Relaxed point defects in ScAl (I-4)

Each is one defect in a periodic cell, named by the atoms that it adds and removes. Nearby atoms may have rearranged, and its site needn't be the most stable one. Unless it was free, the lattice is the bulk crystal's, which may come from another functional.

One Sc vacancy (Al52Sc51, net moment 1.9 μB), relaxed in r2SCAN:
103
Lattice="8.635 -8.635 3.3633 8.635 8.635 3.3633 8.635 25.905 16.8163" pbc="T T T"
Al 1.214 1.832 1.637
Sc 7.957 -5.374 3.355
Sc 7.376 -1.891 3.423
Sc 6.756 1.299 3.442
Sc 2.594 3.912 3.359
Sc 6.048 4.716 3.355
Al 3.941 5.976 4.942
Al 9.257 -3.351 5.043
Al 11.972 0.626 5.041
Al 7.421 6.796 4.982
Al 10.487 7.447 5.003
Al 12.568 -2.689 5.059
Al 8.008 3.342 5.071
Al 11.304 3.932 5.083
Sc 10.51 -1.286 6.641
Sc 14 -0.694 6.692
Sc 9.913 1.888 6.675
Sc 13.353 2.587 6.737
Sc 9.313 5.389 6.727
Sc 12.546 6.036 6.703
Sc 5.348 7.959 6.726
Sc 7.93 11.891 6.718
Sc 11.876 9.326 6.752
Sc 8.615 8.629 6.884
Al 11.317 3.954 8.316
Al 5.921 13.297 8.347
Al 9.256 13.939 8.345
Al 11.96 0.594 8.351
Al 15.41 1.195 8.352
Al 14.61 4.69 8.36
Al 13.93 7.996 8.374
Al 13.333 11.326 8.382
Al 10.567 7.36 8.52
Al 6.672 9.925 8.51
Al 9.877 10.597 8.519
Sc 13.326 2.585 10.042
Sc 12.592 5.984 10.043
Sc 15.96 6.718 10.021
Sc 15.352 9.908 10.029
Sc 14.637 13.378 10.027
Sc 11.957 9.345 10.078
Sc 7.926 11.983 10.114
Sc 11.245 12.626 10.068
Sc 7.252 15.212 10.055
Sc 10.672 15.881 10.051
Al 13.933 7.964 11.732
Al 9.911 10.59 11.667
Al 13.32 11.365 11.697
Al 16.595 11.981 11.691
Al 9.259 14.06 11.797
Al 12.638 14.563 11.779
Sc 8.637 17.269 11.77
Al 11.868 17.894 11.75
Al 17.254 8.607 11.863
Al 15.964 15.294 11.87
Sc 15.226 10.016 13.397
Sc 18.632 10.672 13.383
Sc 11.243 12.576 13.435
Sc 17.946 13.926 13.45
Sc 13.295 19.898 13.447
Sc 14.652 13.291 13.486
Sc 10.694 15.909 13.515
Sc 13.938 16.586 13.468
Al 17.246 17.264 13.47
Sc 10.04 19.314 13.491
Sc 12.573 23.291 13.481
Al 19.244 15.977 15.031
Al 16.657 11.849 15.147
Al 19.993 12.619 15.106
Al 16 15.313 15.065
Al 15.3 18.558 15.079
Al 14.042 25.287 15.128
Al 12.594 14.532 15.208
Al 11.979 17.94 15.214
Al 11.344 21.225 15.222
Al 14.539 21.926 15.174
Al 10.541 24.664 15.172
Sc 17.297 17.273 16.713
Sc 17.974 13.966 16.803
Sc 13.998 16.555 16.816
Sc 20.573 17.955 16.794
Sc 16.603 20.573 16.811
Sc 11.956 26.582 16.818
Sc 13.353 19.904 16.877
Sc 12.578 23.328 16.861
Sc 15.889 23.879 16.881
Sc 15.234 27.279 16.863
Al 17.286 25.928 18.409
Al 15.392 18.501 18.511
Al 18.546 19.176 18.527
Al 21.911 19.971 18.508
Al 17.928 22.564 18.544
Al 16.667 29.226 18.54
Al 14.597 21.959 18.58
Al 13.948 25.303 18.584
Al 13.326 28.568 18.592
Al 17.277 17.278 20.114
Sc 19.894 21.169 20.227
Sc 23.315 21.94 20.214
Sc 19.186 24.604 20.232
Sc 17.98 31.252 20.197
Sc 18.559 27.809 20.26
Al 24.701 24 21.883
